Relaxed point defects in LaVO4 (I41/amd)

Each is one defect in a periodic cell, named by the atoms that it adds and removes. Nearby atoms may have rearranged, and its site needn't be the most stable one. Unless it was free, the lattice is the bulk crystal's, which may come from another functional.

F in place of one O atom (FLa8O31V8, charge -1, atomic moments summing to 1.8 μB), loosely relaxed in r2SCAN:
48
Lattice="0 7.4677 -6.5432 7.4677 0 -6.5432 -7.4677 0 -6.5432" pbc="T T T"
O -1.327 5.606 -16.65
O 1.326 5.593 -16.639
V -0.005 5.586 -15.544
O -3.756 6.935 -15.003
O 3.758 6.934 -15.005
O -0.02 6.922 -14.45
O -0.004 4.267 -14.427
La 0.002 1.825 -13.968
V -3.734 5.607 -13.9
V 3.736 5.609 -13.902
O -5.06 5.589 -12.798
O -2.402 5.62 -12.802
O 2.401 5.62 -12.804
O 5.063 5.597 -12.798
La -0.005 5.673 -12.303
O 0.084 0.531 -11.85
F -0.108 3.217 -11.784
O -3.698 3.203 -11.154
O 3.694 3.204 -11.152
V -0.012 1.739 -10.576
La -3.738 5.61 -10.631
La 3.737 5.607 -10.63
O -1.323 5.561 -10.132
O 1.321 5.555 -10.143
O -1.337 1.896 -9.455
O 1.342 1.757 -9.435
La -3.724 1.878 -8.982
La 3.701 1.869 -8.985
V 0.003 5.574 -9.025
O -3.737 4.283 -8.46
O 3.742 4.281 -8.46
O 0.001 6.925 -7.956
O 0.018 4.272 -7.896
La 0.008 1.88 -7.349
O -5.082 1.909 -6.831
O -2.423 1.882 -6.795
O 2.422 1.876 -6.786
O 5.087 1.876 -6.819
V -3.761 1.881 -5.717
V 3.765 1.875 -5.711
La 0.005 5.617 -5.742
O -0.006 0.543 -5.207
O -0.001 3.214 -5.19
O -3.759 0.545 -4.629
O 3.767 0.544 -4.612
V -0.007 1.88 -4.103
O -1.334 1.865 -3.002
O 1.325 1.869 -3.001

F in place of one O atom (FLa8O31V8, atomic moments summing to 0.9 μB), loosely relaxed in r2SCAN:
48
Lattice="0 7.4677 -6.5432 7.4677 0 -6.5432 -7.4677 0 -6.5432" pbc="T T T"
O -1.328 5.596 -16.641
O 1.322 5.597 -16.64
V -0.004 5.582 -15.548
O -3.753 6.927 -14.992
O 3.748 6.927 -14.992
O -0.004 6.916 -14.461
O -0.003 4.272 -14.43
La 0 1.832 -13.988
V -3.736 5.603 -13.897
V 3.732 5.603 -13.897
O -5.061 5.593 -12.803
O -2.403 5.61 -12.808
O 2.399 5.611 -12.808
O 5.057 5.591 -12.804
La -0.002 5.675 -12.295
O -0.004 0.525 -11.852
F 0.007 3.224 -11.784
O -3.69 3.2 -11.157
O 3.687 3.2 -11.157
V 0.001 1.73 -10.596
La -3.738 5.605 -10.629
La 3.734 5.604 -10.628
O -1.324 5.562 -10.128
O 1.321 5.563 -10.128
O -1.328 1.838 -9.434
O 1.327 1.848 -9.435
La -3.692 1.871 -8.981
La 3.694 1.871 -8.981
V -0.002 5.582 -9.03
O -3.741 4.281 -8.449
O 3.738 4.281 -8.448
O -0.003 6.926 -7.961
O -0.001 4.281 -7.916
La -0.001 1.886 -7.358
O -5.09 1.888 -6.815
O -2.428 1.875 -6.778
O 2.427 1.876 -6.779
O 5.089 1.889 -6.815
La -0.002 5.612 -5.751
V -3.769 1.875 -5.71
V 3.768 1.875 -5.711
O 0.001 0.55 -5.197
O -0.001 3.22 -5.184
O -3.771 0.542 -4.622
O 3.769 0.542 -4.623
V 0.001 1.887 -4.108
O -1.332 1.878 -3.023
O 1.333 1.877 -3.022

F in place of one O atom (FLa16O63V16, charge +1), relaxed in r2SCAN:
96
Lattice="7.4677 -7.4677 6.5432 7.4677 7.4677 6.5432 -7.4677 -7.4677 6.5432" pbc="T T T"
O -1.324 -1.852 2.988
O 1.324 -1.853 2.989
V 0 -1.863 4.087
La 3.783 1.866 4.105
O 3.74 -3.193 4.634
O 3.737 -0.537 4.633
O -0.001 -3.192 5.179
O 0 -0.529 5.176
La 0.001 -5.604 5.73
V 3.739 -1.865 5.727
O -5.102 -5.589 6.292
O -2.427 -5.593 6.276
O 2.43 -5.595 6.274
O 5.105 -5.59 6.292
O 2.41 1.868 6.26
O 5.067 1.87 6.275
O 2.411 -1.869 6.821
O 5.069 -1.864 6.822
La 7.468 -1.736 7.341
V -3.755 -5.596 7.37
V 3.757 -5.598 7.369
La 0 -1.882 7.352
V 3.733 1.87 7.366
La 7.468 5.577 7.355
O 0.001 -6.932 7.9
O 7.47 -6.907 7.929
O 0.002 -4.281 7.899
F 7.472 -4.216 7.904
O 7.469 0.577 7.899
O 7.469 3.218 7.907
O -3.746 -6.923 8.463
O 3.746 -6.924 8.462
O -3.764 -4.277 8.473
O 3.765 -4.278 8.471
O 3.734 0.545 8.46
O 3.73 3.194 8.46
La -3.735 -9.334 8.998
La 3.735 -9.334 8.998
V 7.469 -5.653 9.046
V 0.001 -5.605 8.992
La 3.733 -1.864 8.998
V 7.469 1.899 9.007
O -1.323 -9.35 9.543
O 1.323 -9.35 9.543
O -1.324 -1.862 9.534
O 1.324 -1.861 9.535
O 6.15 -1.893 9.513
O 8.788 -1.892 9.513
O 6.152 -5.662 10.078
O 8.785 -5.663 10.082
O -1.324 -5.597 10.09
O 1.325 -5.597 10.091
O 6.144 1.886 10.097
O 8.794 1.887 10.097
V 0 -9.341 10.636
La 3.686 -5.603 10.646
V 0 -1.857 10.627
V 7.469 -1.884 10.619
La 3.74 1.871 10.639
La 11.198 1.871 10.638
O 3.73 -10.661 11.178
O 3.732 -8.005 11.176
O 3.739 -3.195 11.175
O 11.197 -3.194 11.175
O 3.737 -0.537 11.176
O 11.2 -0.536 11.177
O 0 -7.991 11.712
O 0 -3.184 11.722
O 7.469 -3.226 11.696
O 7.469 -0.556 11.71
O 0 -0.529 11.731
O -0.001 -10.651 11.763
La 0.002 -13.083 12.176
V 3.73 -9.333 12.27
La 0.001 -5.577 12.264
La 7.467 -5.612 12.321
V 3.736 -1.866 12.27
V 11.2 -1.866 12.27
O 2.402 -5.598 12.817
O 5.058 -5.6 12.802
O 2.399 -9.332 13.365
O 5.057 -9.335 13.364
O 2.407 -1.864 13.362
O 5.064 -1.867 13.364
O 9.872 -1.867 13.364
O 12.529 -1.864 13.363
V 3.736 -5.598 13.908
La 7.468 -1.864 13.9
O 7.469 -6.931 14.443
O 7.469 -4.278 14.438
O 3.734 -6.923 15.003
O 3.739 -4.274 15.002
La 3.736 -9.331 15.541
V 7.469 -5.603 15.528
O 6.146 -5.602 16.627
O 8.792 -5.601 16.628

F in place of one O atom (FLa8O31V8, charge +1), loosely relaxed in HSE06:
48
Lattice="0 7.4677 -6.5432 7.4677 0 -6.5432 -7.4677 0 -6.5432" pbc="T T T"
O -1.309 5.595 -16.636
O 1.305 5.591 -16.634
V -0.002 5.596 -15.539
O -3.751 6.92 -14.995
O 3.748 6.92 -14.995
O -0.002 6.944 -14.473
O -0.004 4.288 -14.429
La 0.002 1.843 -13.998
V -3.739 5.599 -13.908
V 3.735 5.599 -13.909
O -5.056 5.592 -12.817
O -2.418 5.606 -12.819
O 2.414 5.607 -12.82
O 5.052 5.593 -12.816
La -0.001 5.716 -12.319
O 0.004 0.561 -11.693
F 0.003 3.235 -11.716
O -3.709 3.177 -11.16
O 3.705 3.177 -11.16
V 0 1.8 -10.577
La -3.744 5.603 -10.633
La 3.738 5.602 -10.631
O -1.306 5.586 -10.12
O 1.301 5.585 -10.119
O -1.307 1.806 -9.554
O 1.305 1.802 -9.547
La -3.775 1.862 -8.973
La 3.774 1.863 -8.976
V -0.003 5.592 -9.019
O -3.733 4.279 -8.452
O 3.732 4.277 -8.452
O -0.003 4.258 -7.946
O -0.004 6.914 -7.923
La -0.002 1.875 -7.32
O -5.097 1.874 -6.787
O -2.438 1.875 -6.811
O 2.438 1.875 -6.812
O 5.096 1.873 -6.787
V -3.754 1.869 -5.714
V 3.753 1.869 -5.714
La -0.001 5.575 -5.744
O 0.001 0.578 -5.195
O -0.001 3.194 -5.188
O -3.74 0.557 -4.626
O 3.738 0.557 -4.625
V 0 1.887 -4.097
O -1.311 1.876 -3.008
O 1.311 1.877 -3.007

F in place of one O atom (FLa8O31V8, atomic moments summing to 0.9 μB), relaxed in HSE06:
48
Lattice="0 7.4677 -6.5432 7.4677 0 -6.5432 -7.4677 0 -6.5432" pbc="T T T"
O -1.318 5.6 -16.634
O 1.314 5.6 -16.633
V -0.002 5.584 -15.545
O -3.754 6.922 -14.994
O 3.749 6.922 -14.994
O -0.002 6.908 -14.464
O -0.002 4.279 -14.437
La 0 1.829 -13.977
V -3.736 5.606 -13.906
V 3.732 5.606 -13.906
O -5.052 5.595 -12.815
O -2.414 5.617 -12.819
O 2.41 5.617 -12.82
O 5.048 5.593 -12.815
La -0.002 5.678 -12.302
O -0.004 0.535 -11.832
F 0.005 3.211 -11.762
O -3.693 3.192 -11.161
O 3.691 3.192 -11.161
V 0 1.721 -10.574
La -3.739 5.606 -10.634
La 3.735 5.606 -10.634
O -1.315 5.57 -10.127
O 1.311 5.571 -10.126
O -1.324 1.828 -9.428
O 1.323 1.835 -9.429
La -3.694 1.872 -8.983
La 3.694 1.873 -8.982
V -0.002 5.585 -9.031
O -3.74 4.29 -8.451
O 3.738 4.291 -8.451
O -0.004 6.92 -7.966
O -0.002 4.294 -7.917
La -0.001 1.886 -7.363
O -5.077 1.888 -6.81
O -2.436 1.876 -6.774
O 2.435 1.876 -6.775
O 5.076 1.889 -6.811
V -3.765 1.876 -5.71
V 3.765 1.876 -5.71
La -0.002 5.613 -5.747
O 0 0.555 -5.2
O -0.001 3.201 -5.179
O -3.772 0.553 -4.626
O 3.771 0.553 -4.627
V 0 1.876 -4.108
O -1.317 1.869 -3.021
O 1.316 1.868 -3.02
